Relaxed structures from a DFT study of randomly placed interstitial O atoms in RuAl (Pm-3m); 6.1 per 100 lattice sites

They can include metastable forms, forms that only their symmetry keeps from distorting, and reference structures, such as a clean host or a free molecule. Many lattices were held, and may come from another functional. Learned potentials proposed many of the starting structures, and made any amorphous part.

A periodic cell (106 Al, 13 O and 106 Ru atoms), relaxed in PBEsol with the lattice free:
225
Lattice="-0.0016 -12.1058 6.0131 3.0032 -6.0542 -12.0292 15.0329 3.0302 3.0099" pbc="T T T"
Al 4.481 -7.549 -10.534
Ru 2.967 -9.082 -9.051
Ru 2.971 -6.037 -9.083
Ru 6.022 -6.02 -9.057
Ru 9.063 -6.031 -9.052
Ru 6.04 -9.055 -8.987
Ru 12.046 -6.063 -9.045
Al 4.21 -7.532 -7.595
Al 10.568 -4.571 -7.564
Al 4.47 -4.53 -7.566
Al 7.562 -4.528 -7.554
Al 16.442 -4.522 -7.567
Al 4.52 -13.332 -7.531
Al 4.503 -10.586 -7.528
Al 7.562 -10.629 -7.51
Al 10.553 -10.573 -7.513
Al 13.462 -7.588 -7.516
O 6.03 -7.485 -7.505
Al 7.856 -7.512 -7.526
Al 10.588 -7.543 -7.53
Al 13.506 -4.533 -7.542
Ru 2.969 -12.103 -6.065
Ru 3.02 -9.106 -6.059
Ru 2.996 -3.04 -6.068
Ru 6.028 -3.049 -6.071
Ru 2.973 -15.161 -6.012
Ru 6.065 -15.14 -5.995
Ru 5.996 -12.091 -6.006
Ru 9.034 -12.093 -5.982
Ru 12.05 -12.082 -5.972
Ru 5.975 -9.115 -6.023
Ru 9.091 -9.077 -6.021
Ru 11.992 -9.07 -6.002
Ru 14.972 -9.098 -5.976
Ru 17.987 -9.096 -5.985
Ru 3.023 -5.984 -6.026
Ru 6.003 -5.978 -5.996
Ru 9.077 -6.005 -6.021
Ru 12.027 -6.035 -6.017
Ru 14.954 -6.048 -6.027
Ru 9.051 -3.081 -6.041
Ru 12.041 -3.05 -6.025
Ru 14.976 -2.995 -6.036
Al 16.462 -4.519 -4.841
Al 4.495 -10.629 -4.557
O 7.569 -9.063 -4.551
Al 4.525 -4.436 -4.573
Al 16.521 -1.493 -4.577
Al 4.486 -16.69 -4.548
Al 7.541 -16.682 -4.53
Al 4.519 -13.635 -4.518
Al 7.512 -13.644 -4.505
Al 10.524 -13.605 -4.508
Al 13.516 -13.599 -4.512
Al 7.504 -10.892 -4.483
Al 10.549 -10.598 -4.492
Al 13.514 -10.59 -4.495
Al 16.483 -10.614 -4.514
Al 4.491 -7.597 -4.547
Al 10.557 -7.498 -4.491
Al 13.497 -7.546 -4.528
Al 16.455 -7.544 -4.545
Al 7.587 -7.234 -4.506
Al 1.509 -4.471 -4.503
Al 7.547 -4.527 -4.504
Al 10.555 -4.531 -4.492
Al 13.503 -4.514 -4.537
Al 7.553 -1.859 -4.521
Al 10.542 -1.628 -4.514
Al 13.476 -1.534 -4.507
Ru 3.081 -6.01 -3.234
Ru 2.999 -15.176 -3.058
Ru 6.003 -15.201 -3.068
Ru 9.03 -15.171 -3.072
Ru 12.045 -15.153 -3.075
Ru 5.982 -6.011 -3.111
Ru 14.985 -15.134 -3.027
Ru 6.014 -12.171 -2.992
Ru 2.995 -12.148 -3.024
Ru 9.004 -12.123 -2.985
Ru 12.051 -12.103 -3.015
Ru 14.984 -12.12 -3.022
Ru 3.014 -9.083 -3.027
Ru 6.022 -9.066 -3.03
Ru 14.965 -9.051 -3.028
Ru 9.047 -9.039 -2.993
Ru 12.039 -9.048 -3.021
Ru 9.055 -6.007 -2.971
Ru 12.055 -6.024 -2.998
Ru 14.971 -6.038 -3.02
O 16.49 -4.482 -3.025
Ru 9.067 -3.055 -2.974
Ru 3.037 -3.023 -3.01
Ru 6.028 -3.028 -2.993
Ru 12.05 -3.044 -2.989
Ru 14.988 -2.943 -2.995
Al 4.518 -10.644 -1.829
Al 4.503 -13.69 -1.572
Al 7.515 -13.74 -1.565
O 1.742 -6.053 -1.562
Al 10.541 -13.942 -1.545
Al 16.484 -13.653 -1.537
Al 13.508 -13.648 -1.523
Al 16.474 -10.919 -1.494
Al 1.489 -10.594 -1.501
Al 7.524 -10.55 -1.531
Al 13.511 -10.584 -1.496
Al 10.555 -10.27 -1.482
O 16.466 -9.098 -1.501
Al 4.509 -7.819 -1.545
Al 7.522 -7.502 -1.509
Al 10.542 -7.5 -1.499
Al 13.496 -7.527 -1.494
Al 16.487 -7.279 -1.474
O 4.411 -6.027 -1.453
Al 7.52 -4.522 -1.495
Al 10.555 -4.537 -1.47
Al 1.543 -4.26 -1.482
Al 7.558 -1.588 -1.481
Al 1.544 -1.521 -1.487
Al 4.535 -1.492 -1.476
Al 10.543 -1.547 -1.497
Al 13.461 -1.5 -1.492
O 10.514 -12.106 -1.449
Al 1.473 -7.842 -1.443
Al 13.507 -4.524 -1.45
Al 4.537 -4.23 -1.445
Al 16.468 -4.518 -1.21
Ru 6.051 -12.18 -0.062
Ru 3.021 -12.147 -0.052
Ru 9.002 -12.128 -0.018
Ru 12.026 -12.111 0.045
Ru 14.943 -12.124 0.037
O 4.532 -10.586 -0.013
Ru 6.042 -9.022 -0.001
Ru 9.013 -9.02 -0.006
Ru 12.059 -9.034 0.025
Ru 9.012 -6.018 0.003
Ru 12.026 -6.045 0.022
Ru 14.974 -6.049 0.033
Ru 6.07 -3.013 0.042
Ru 9.046 -3.037 0.013
Ru 12.037 -3.025 0.014
Ru 14.967 -2.966 0.033
Ru 6.04 -0.041 0.017
Ru 9.056 -0.045 0.006
Ru 11.993 -0.024 0.014
Ru 3 -9.066 0.063
Ru 14.983 -9.07 0.076
Ru 6.03 -6.045 0.071
Ru 3.027 -2.986 0.064
Ru 3.031 -0.033 0.065
Ru 14.994 -0.009 0.052
Ru 3.035 -6.078 0.213
Al 4.551 -13.684 1.485
Al 1.803 -13.621 1.49
O 7.574 -12.142 1.492
Al 16.547 -10.656 1.476
Al 1.517 -10.639 1.534
Al 13.461 -10.583 1.521
Al 10.529 -10.505 1.488
Al 7.55 -10.31 1.51
Al 7.54 -7.486 1.519
Al 10.514 -7.533 1.484
Al 13.5 -4.562 1.534
Al 4.577 -4.457 1.548
Al 7.543 -4.524 1.514
Al 10.53 -4.534 1.484
Al 4.591 -1.52 1.53
Al 7.552 -1.523 1.526
Al 10.523 -1.546 1.514
Al 13.448 -1.499 1.523
Al 7.545 1.466 1.484
Al 10.518 1.492 1.482
Al 13.44 1.525 1.498
Al 1.505 -7.592 1.566
Al 4.54 -7.575 1.592
Al 13.502 -7.536 1.561
Al 1.777 -4.483 1.556
Al 4.526 -10.61 1.807
Ru 6.027 -12.151 3.034
Ru 14.99 -12.164 2.986
Ru 3.048 -12.136 3.018
Ru 9.09 -12.128 3.006
Ru 11.967 -12.121 2.973
Ru 3.056 -9.077 3.029
Ru 6.001 -9.064 3.023
Ru 15.024 -9.073 2.954
Ru 9.057 -9.044 3.009
Ru 11.969 -9.04 3.005
Ru 3.048 -6.023 3.009
Ru 6.028 -6.021 2.997
Ru 9.067 -6.012 2.999
Ru 11.999 -6.039 3.015
Ru 11.994 -3.065 3.008
Ru 6.068 -3.027 3.045
Ru 9.043 -3.039 3.005
Ru 11.972 0.009 2.99
Ru 14.986 0.042 2.969
Ru 14.987 2.979 2.983
Ru 15.019 -6.065 3.074
Ru 14.969 -3.094 3.053
Al 1.52 -10.93 4.531
Al 10.495 -10.619 4.52
Al 13.183 -10.592 4.496
O 15.012 -10.61 4.487
O 1.517 -9.105 4.522
Al 13.476 -7.568 4.513
Al 4.521 -7.474 4.541
Al 10.53 -7.5 4.531
Al 7.549 -7.225 4.512
Al 13.469 -4.562 4.536
Al 10.514 -4.531 4.546
Al 13.163 -1.528 4.511
O 14.986 -1.514 4.464
Al 7.546 -10.884 4.552
Al 4.527 -10.681 4.58
O 7.516 -9.05 4.563
Ru 5.977 -9.075 6.043
Ru 9.046 -9.071 6.044
Ru 11.962 -9.06 6.021
Ru 14.996 -9.072 6.014
Ru 12.029 -6.055 6.023
Ru 14.992 -6.077 6.011
Al 13.485 -7.604 7.521

A periodic cell (106 Al, 13 O and 106 Ru atoms), relaxed in PBEsol with the lattice free:
225
Lattice="-3.0419 6.036 -12.0241 3.0648 -12.0686 -6.0161 -15.1084 -2.9642 0.0016" pbc="T T T"
Al -4.544 -4.505 -16.553
Al -1.487 -4.519 -16.582
Al -10.524 -7.56 -16.501
Al -13.646 -7.526 -16.549
Al -7.542 -7.523 -16.515
Al -4.497 -7.488 -16.525
Al -7.513 -4.47 -16.479
Al -10.593 -4.434 -16.217
Ru -12.097 -9.02 -15.063
Ru -12.134 -6.037 -15.073
Ru -9.002 -9.021 -15.044
Ru -15.055 -6.038 -15.033
Ru -9.011 -5.995 -15.047
Ru -6.051 -6.014 -15.043
Ru -0.008 -6.048 -15.023
Ru -3.071 -5.911 -14.999
Ru -3.025 -3.067 -15.02
Ru -15.064 -2.989 -15.016
Ru -12.149 -2.968 -15.007
Ru -9.028 -2.98 -15.018
Ru -5.97 -3.013 -15.015
O -1.516 -1.557 -15.039
Al -16.555 -1.47 -13.708
Al -4.543 1.526 -13.569
Al -10.516 -10.508 -13.532
Al -13.56 -10.438 -13.471
Al -10.544 -7.831 -13.536
Al -13.588 -7.568 -13.512
Al -7.501 -7.541 -13.525
Al -4.549 -7.466 -13.515
O -10.545 -6.009 -13.522
Al -13.542 -4.522 -13.507
Al -7.485 -4.487 -13.519
Al -4.566 -4.512 -13.473
Al -1.485 -4.539 -13.474
Al -4.486 -1.556 -13.474
Al -7.225 -1.512 -13.498
Al -13.64 -1.443 -13.508
Al -10.898 -1.423 -13.48
O -9.058 -1.408 -13.506
Al -7.478 1.504 -13.53
Al -1.625 -7.399 -13.411
Al -10.627 -4.187 -13.449
Al -1.429 -1.571 -13.22
Ru -0.02 -8.99 -12.109
Ru -6.04 3.077 -12.07
Ru -12.062 -9.05 -12.013
Ru -8.995 -9.025 -12.029
Ru -6.001 -9.018 -12.046
Ru -3.046 -9.012 -12.034
Ru -15.024 -6.062 -12.001
Ru -12.075 -6.047 -12.006
Ru -9.016 -5.998 -12
Ru -6.059 -6.01 -11.984
Ru -3.049 -5.979 -11.985
Ru 0.007 -6.024 -12.001
Ru -14.946 -3.082 -12.004
Ru -9.037 -2.979 -11.973
Ru -6.038 -3.024 -11.958
Ru -2.998 -3.036 -12.001
Ru -6.025 0.048 -12.006
Ru -2.949 -0.044 -12.035
Ru -15.104 0.105 -11.998
Ru -12.141 0.089 -11.99
Ru -9.034 0.102 -11.986
O -1.866 1.924 -11.98
Ru -15.137 3.033 -12.028
Ru -9.061 2.988 -12.014
Ru -12.104 3.054 -11.996
Ru -3.263 3.296 -12.016
Ru -12.104 -2.965 -11.926
Al -7.484 -10.5 -10.558
Al -4.508 -10.516 -10.55
Al -13.64 -10.491 -10.529
Al -10.507 -10.504 -10.545
Al -13.551 -7.561 -10.505
Al -10.545 -7.587 -10.544
Al -7.532 -7.54 -10.537
Al -4.503 -7.517 -10.534
Al -1.506 -7.543 -10.545
Al -13.535 -4.596 -10.497
Al -10.562 -4.497 -10.524
Al -7.573 -4.496 -10.508
Al -4.496 -4.549 -10.483
Al -1.5 -4.539 -10.514
Al -4.505 -1.792 -10.482
Al -16.255 -1.744 -10.498
Al -1.415 -1.627 -10.485
Al -7.527 -1.494 -10.478
Al -13.562 -1.411 -10.486
Al -10.596 -1.405 -10.514
O -4.472 0.047 -10.474
Al -13.608 1.571 -10.487
Al -10.581 1.551 -10.517
Al -7.537 1.601 -10.501
Al -16.624 1.655 -10.535
Al -4.663 1.865 -10.482
Al -4.753 4.731 -10.521
Ru -5.985 -12.01 -9.053
Ru -12.026 -6.067 -9.065
Ru -9.065 -6.053 -9.089
Ru -9.114 -2.968 -9.062
Ru -9.036 0.053 -9.052
O -1.938 1.957 -9.076
Ru -12.071 -11.981 -9.039
Ru -9.033 -12.006 -9.043
Ru -12.058 -9.061 -9.038
Ru -9.05 -9.042 -9.047
Ru -5.986 -8.965 -9.038
Ru -2.997 -9.049 -9.044
Ru -0.012 -9.013 -9.026
Ru -6.029 -6.054 -9.034
Ru -2.966 -6.064 -9.041
Ru 0.004 -6.051 -9.026
Ru -14.999 -3.115 -8.964
Ru 0.037 -3.117 -9.018
Ru -12.014 -2.986 -9.043
Ru -6.057 -2.999 -8.981
Ru -2.973 -3.019 -8.976
Ru -2.893 -0.096 -8.997
Ru -6.051 0.027 -8.979
Ru -15.117 0.076 -9.001
Ru -12.076 0.079 -9.018
Ru -9.056 3.068 -9.043
Ru -6.073 3.111 -8.956
Ru -3.292 3.374 -8.998
Al -7.478 -10.487 -7.823
Al -10.545 -7.539 -7.556
Al -7.593 -7.535 -7.581
Al 1.525 -7.541 -7.554
Al -7.884 -4.523 -7.555
O -9.051 -13.554 -7.526
Al -10.857 -13.545 -7.526
Al -10.577 -10.509 -7.543
Al -4.527 -10.493 -7.547
Al -1.488 -10.523 -7.545
Al 1.475 -10.53 -7.525
Al -13.548 -7.575 -7.517
Al -1.492 -7.556 -7.517
Al -4.441 -7.545 -7.539
Al -13.529 -4.865 -7.517
Al -10.566 -4.582 -7.536
O -6.053 -4.578 -7.479
Al -4.214 -4.59 -7.527
Al -1.454 -4.561 -7.51
O -13.457 -3.021 -7.502
Al -1.463 -1.59 -7.492
Al -7.616 -1.476 -7.527
Al -4.513 -1.507 -7.509
Al -10.541 -1.408 -7.53
Al -13.551 -1.175 -7.517
Al -10.547 1.559 -7.545
Al -7.582 1.553 -7.528
Al -4.599 1.539 -7.443
Al -1.5 1.49 -7.362
Ru -2.992 -0.009 -6.082
Ru -9.076 -12.051 -5.959
Ru -12.054 -12.029 -6.041
Ru -5.972 -12.033 -5.965
Ru -3.013 -12.011 -5.993
Ru -0.015 -11.983 -6.032
O -7.466 -10.478 -6.003
Ru -3.006 -9.072 -6.018
Ru 0.005 -9.053 -6.036
Ru -12.016 -8.998 -6.026
Ru -9.07 -9.022 -6.013
Ru -5.988 -8.934 -5.977
Ru -9.057 -6.083 -6.021
Ru -6.033 -6.132 -5.979
Ru -2.95 -6.078 -6.01
Ru -12.032 -6.048 -6.007
Ru 0.023 -6.036 -6.03
Ru -15.086 -3.028 -6.006
Ru -11.985 -3.021 -5.98
Ru -9.084 -2.994 -6.034
Ru -6.108 -2.984 -5.998
Ru -2.958 -3.031 -6.016
Ru 0.001 -3.037 -5.992
Ru -6.09 0.004 -6.043
Ru -15.13 0.098 -6.033
Ru -12.044 0.072 -6.006
Ru -9.068 0.064 -6.034
Al 1.541 -7.539 -4.833
Al -13.316 -1.451 -4.563
Al -7.613 -1.456 -4.554
Al -4.532 -1.184 -4.553
Al -4.601 1.573 -4.563
Al -10.568 -10.529 -4.523
Al -4.413 -7.572 -4.481
Al -1.47 -7.564 -4.542
Al -13.573 -7.501 -4.545
Al -10.567 -7.521 -4.492
Al -7.604 -7.515 -4.452
Al -4.441 -4.843 -4.515
Al -13.546 -4.576 -4.502
Al -7.625 -4.559 -4.535
Al -1.443 -4.581 -4.512
Al -10.535 -4.538 -4.529
O -4.488 -3.014 -4.52
Al -1.524 -1.493 -4.527
O -15.154 -1.432 -4.532
Al -10.493 -1.45 -4.535
Al -1.868 1.581 -4.543
Ru -6.097 -3.074 -3.052
Ru -15.11 -2.991 -3.063
Ru -12.046 -3.011 -3.078
Ru -12.053 -5.993 -3.01
Ru -9.079 -5.996 -3.013
Ru -6.035 -5.975 -3.045
Ru -2.926 -6.042 -2.979
Ru 0.02 -6.033 -2.974
Ru -9.034 -3.01 -3.036
Ru -2.971 -3.022 -3.026
Ru -0.021 -3.016 -2.985
Ru -6.078 0.067 -3.044
Ru -3.044 0.054 -3.043
Al -13.59 -4.463 -1.6
Al -1.546 -1.403 -1.628
Al -10.532 -4.492 -1.519
Al -7.624 -4.504 -1.49
Al -10.314 -1.487 -1.541
Al -7.811 -1.468 -1.504
O -6.023 -1.502 -1.501
Al -4.231 -1.452 -1.527
Ru -0.042 -0.038 -0.033

A periodic cell (106 Al, 13 O and 106 Ru atoms), relaxed in PBEsol with the lattice free:
225
Lattice="0.0093 -6.0009 12.0802 -9.0611 9.0092 6.0372 -12.0776 -8.999 -3.0281" pbc="T T T"
Al -13.599 -7.444 -1.538
Al -10.592 -7.148 -1.548
Ru -12.115 -8.985 -0.023
Ru -15.085 -6 -0.03
Ru -12.124 -5.94 -0.022
Ru -9.03 -5.942 -0.023
Ru -9.045 -2.987 0.032
Ru -6.016 -2.997 -0.046
Al -10.562 -7.416 1.18
Al -13.617 -7.482 1.426
Al -10.594 -4.472 1.431
Al -4.53 -4.521 1.413
Al -16.317 -4.523 1.529
Al -13.587 -4.488 1.496
Al -7.5 -4.493 1.466
Al -13.605 -1.492 1.504
Al -10.596 -1.507 1.492
Al -7.47 -1.493 1.483
Al -4.518 -1.489 1.478
Al -1.552 -1.52 1.452
Al -4.502 1.513 1.471
Ru -9.021 -3.017 2.947
Ru -12.103 0.019 2.946
Ru -6.022 3.007 2.94
Ru -12.092 -8.998 2.996
Ru -9.028 -9.031 2.992
O -10.583 -7.575 2.986
Ru -15.076 -6.046 3.04
Ru -12.124 -6.022 3.001
Ru -8.989 -5.956 2.981
Ru -6.068 -6.016 2.982
Ru -12.108 -3.012 2.984
Ru -6.023 -3.006 2.955
Ru -3.032 -3.032 2.953
Ru -9.036 0.022 2.976
Ru -3.015 0.026 2.974
Ru -18.075 0.067 3.035
Ru -15.132 0.062 3.013
Ru -6.001 0.058 2.972
Ru -9.067 2.929 3.022
Ru -15.084 -2.997 3.054
Ru -18.105 -3.031 3.155
Al -10.587 -4.489 4.218
Al -4.536 -4.494 4.238
Al -1.547 -1.511 4.214
Al -10.86 -1.474 4.442
Al -4.489 -1.477 4.422
O -6.04 4.625 4.395
Al -16.582 -4.52 4.536
Al -13.571 -4.513 4.488
Al -7.484 -4.496 4.459
Al -19.688 -1.783 4.514
Al -16.569 -1.509 4.511
Al -13.613 -1.463 4.49
O -9.03 -1.491 4.48
Al -7.202 -1.466 4.493
O -19.634 0.037 4.488
Al -16.608 1.55 4.527
Al -13.574 1.489 4.487
Al -10.601 1.482 4.528
Al -7.5 1.507 4.538
Al -4.511 1.52 4.509
Al -13.534 4.504 4.518
Al -10.592 4.468 4.515
Al -7.84 4.46 4.538
Al -10.577 -10.49 4.62
Al -13.592 -7.5 4.596
Al -7.556 -7.51 4.56
Al -10.538 -7.489 4.805
Al -13.586 -10.472 4.863
Ru -15.101 -6.024 6.028
O -10.533 -4.467 6.047
Ru -18.11 -2.989 5.991
Ru -15.075 -2.969 6.007
Ru -12.09 -2.969 6.037
Ru -18.093 0.002 6.024
Ru -15.138 -0.028 6.022
Ru -12.082 -0.029 6.019
Ru -9.039 -0.007 6.046
Ru -5.975 0.017 6.044
Ru -3.056 0.034 6.038
Ru -15.108 3.03 5.955
Ru -12.065 2.996 6.002
Ru -12.082 5.993 6.024
Ru -9.109 5.97 6.038
Ru -12.066 -11.988 6.08
Ru -15.116 -8.957 6.065
Ru -12.067 -8.957 6.072
Ru -9.055 -8.972 6.051
Ru -12.096 -6.003 6.059
Ru -8.969 -5.965 6.052
Ru -6.072 -6.032 6.054
O -4.499 -4.466 6.077
Ru -8.951 -2.994 6.08
Ru -6.036 -2.971 6.057
Ru -3.027 -2.994 6.051
Ru -0.014 -2.997 6.073
O -1.551 -1.472 6.052
Ru -9.064 2.933 6.063
Ru -6.025 2.977 6.128
Al -13.616 1.51 7.203
Al -16.603 1.513 7.448
Al -7.859 -10.493 7.546
O -15.141 -4.476 7.518
Al -19.637 -1.497 7.479
Al -16.653 -1.498 7.519
Al -13.585 -1.481 7.509
Al -7.54 1.439 7.534
Al -10.58 1.464 7.497
Al -10.587 4.474 7.513
Al -7.606 4.459 7.547
Al -13.584 -10.451 7.592
Al -10.594 -10.473 7.566
Al -16.649 -7.539 7.555
Al -13.569 -7.503 7.561
Al -10.53 -7.499 7.617
Al -7.565 -7.495 7.573
Al -4.46 -7.495 7.622
Al -16.947 -4.45 7.574
Al -13.328 -4.473 7.598
Al -10.569 -1.486 7.561
Al -7.48 -1.473 7.569
Al -4.516 -1.488 7.638
Al -4.523 1.494 7.574
Al -7.499 -4.486 7.667
Al -1.49 -4.477 7.657
Al -10.472 -4.499 7.867
Al -4.529 -4.518 7.906
Ru -12.096 -11.956 9.029
Ru -15.089 -8.964 9.041
Ru -9.078 -0.006 9.017
O -13.612 1.451 9.031
Ru -12.037 2.979 9.035
Ru -9.132 2.984 9.038
Ru -6.04 2.975 9.024
Ru -9.106 5.988 9.032
Ru -9.048 -11.989 9.054
Ru -12.067 -8.952 9.077
Ru -9.053 -8.98 9.09
Ru -6.018 -8.964 9.109
Ru -6.035 -6.06 9.103
Ru -18.133 -6.014 9.118
Ru -15.117 -6.006 9.055
Ru -12.071 -6.035 9.068
Ru -9.002 -6.036 9.097
Ru -2.986 -6.01 9.102
Ru -9.008 -2.957 9.06
Ru -6.028 -2.975 9.112
Ru -3.017 -2.987 9.116
Ru -18.156 -2.947 9.091
Ru -15.128 -2.922 9.092
Ru -12.066 -2.916 9.071
Ru -15.151 -0.045 9.073
Ru -12.074 -0.046 9.052
Ru -6.024 -0.015 9.07
Al -13.584 -10.466 10.536
Al -16.521 -7.463 10.537
Al -10.587 4.535 10.506
Al -7.575 -10.46 10.563
Al -10.568 -10.429 10.566
Al -13.62 -7.502 10.571
Al -10.513 -7.512 10.61
Al -7.542 -7.511 10.615
Al -4.487 -7.495 10.595
Al -19.662 -4.471 10.592
Al -16.675 -4.477 10.584
Al -13.858 -4.478 10.578
O -12.029 -4.516 10.603
Al -10.205 -4.517 10.612
Al -7.481 -4.503 10.597
Al -4.529 -4.503 10.626
Al -1.502 -4.484 10.573
Al -16.666 -1.473 10.597
Al -13.587 -1.467 10.623
Al -10.507 -1.474 10.586
Al -7.542 -1.516 10.6
Al -4.516 -1.491 10.598
Al -7.557 1.174 10.574
Al -10.559 1.451 10.584
O -7.597 2.995 10.571
Al -7.597 4.816 10.569
Al -13.543 1.489 10.862
Ru -18.127 -6.032 12.038
Ru -15.086 -8.996 12.05
Ru -12.092 -8.959 12.065
Ru -15.098 -5.976 12.064
Ru -12.075 -6.02 12.102
Ru -9.014 -6.026 12.139
Ru -6.003 -6.004 12.081
Ru -2.984 -5.987 12.07
Ru -0.035 -5.98 12.06
Ru -18.146 -3.016 12.071
Ru -15.119 -2.975 12.055
Ru -12.05 -2.983 12.088
Ru -9.034 -3 12.084
Ru -6.02 -2.991 12.106
Ru -2.986 -2.997 12.06
Ru -12.03 0 12.1
Ru -9.079 -0.007 12.094
Ru -15.112 0.051 12.098
Ru -11.991 3.03 12.103
Ru -9.122 3.022 12.102
Ru -6.025 -0.017 12.156
O -18.119 -7.763 13.368
Al -4.396 -1.545 13.53
Al -16.341 -7.494 13.609
Al -19.63 -4.464 13.575
Al -16.625 -4.486 13.563
Al -13.608 -4.489 13.587
Al -10.529 -4.508 13.584
Al -7.522 -4.495 13.568
Al -7.65 -1.561 13.56
O -15.094 -1.469 13.629
Al -13.272 -1.482 13.62
Al -10.526 -1.536 13.606
Al -10.567 1.507 13.611
Al -7.672 1.507 13.577
Ru -6.035 -0.059 14.76
Ru -15.094 -2.994 15.124
Ru -12.052 -3.03 15.087
Ru -12.04 0.018 15.129
Ru -9.084 -0.027 15.076
Ru -9.074 3.016 15.119
Al -10.581 1.492 16.622
Al -7.823 1.471 16.612
